Relaxed point defects in SrBe2N2 (P4/mbm)

Each is one defect in a periodic cell, named by the atoms that it adds and removes. Nearby atoms may have rearranged, and its site needn't be the most stable one. Unless it was free, the lattice is the bulk crystal's, which may come from another functional.

One N vacancy (Be32N31Sr16), relaxed in r2SCAN:
79
Lattice="5.5832 5.5832 -7.6983 5.5832 -5.5832 -7.6983 -5.5832 -5.5832 -7.6983" pbc="T T T"
Be 6.293 -3.499 -19.256
N 3.734 -6.524 -19.239
Be 3.502 -4.873 -19.241
N 4.644 -3.731 -19.242
Sr 2.796 -2.782 -17.336
Sr 8.367 -2.781 -17.313
Be 0.681 -9.16 -15.397
N 3.684 -6.562 -15.397
Be 2.1 -6.275 -15.397
Be 3.49 -4.884 -15.397
N 1.813 -4.69 -15.397
N 4.629 -3.746 -15.397
Be 0.698 -3.505 -15.397
Be 6.289 -3.507 -15.397
Be 4.868 -2.085 -15.397
N 0.952 -1.857 -15.397
N 6.52 -1.854 -15.397
N 3.731 -0.935 -15.397
N 9.326 -0.926 -15.397
Be 2.088 -0.711 -15.397
Be 7.669 -0.706 -15.397
Sr 2.796 -2.782 -13.458
Sr 8.367 -2.781 -13.48
Sr 5.594 -0.007 -13.48
Sr -0.035 -5.53 -13.407
Sr -0.003 -0.015 -13.445
Be -0.707 -7.665 -11.558
N 0.942 -7.433 -11.568
N -1.852 -6.523 -11.557
N 3.734 -6.524 -11.554
Be 2.083 -6.292 -11.557
Be 3.502 -4.873 -11.552
N 1.851 -4.64 -11.554
N 4.644 -3.731 -11.551
Be -0.706 -2.08 -11.557
N 1.852 0.94 -11.557
Be 6.295 2.086 -11.557
Be -2.086 -4.878 -11.547
N -0.941 -3.733 -11.547
Be 0.712 -3.497 -11.538
Be 6.293 -3.499 -11.537
Be 4.876 -2.082 -11.537
N 0.941 -1.851 -11.547
N 6.525 -1.85 -11.527
N 3.731 -0.94 -11.538
Be 2.083 -0.708 -11.547
Be 7.666 -0.709 -11.538
Be 3.497 0.706 -11.547
N 7.434 0.943 -11.541
N 4.642 1.851 -11.547
Sr -2.739 -2.827 -9.688
Sr 2.776 -2.794 -9.65
Sr 5.548 0.053 -9.688
Sr 0.011 -5.591 -9.615
Sr 0.01 0.005 -9.637
Be -2.069 -4.871 -7.698
Be 3.5 -4.875 -7.698
N -3.722 -4.615 -7.698
N 1.866 -4.632 -7.698
N -0.927 -3.737 -7.698
N 4.666 -3.709 -7.698
Be 0.72 -3.497 -7.698
Be -0.714 -2.094 -7.698
Be 4.798 -2.11 -7.698
N 0.934 -1.84 -7.698
N 3.76 -0.93 -7.698
Be 2.081 -0.704 -7.698
Be 3.504 0.723 -7.698
N 1.857 0.939 -7.698
N 4.638 1.865 -7.698
Be 4.878 3.512 -7.698
Sr 0.01 0.005 -5.759
Sr -2.739 -2.827 -5.708
Sr 2.776 -2.794 -5.746
Be -0.706 -2.08 -3.839
N 0.941 -1.851 -3.849
Be 2.083 -0.708 -3.849
N 1.852 0.94 -3.84
Sr -0.003 -0.015 -1.952
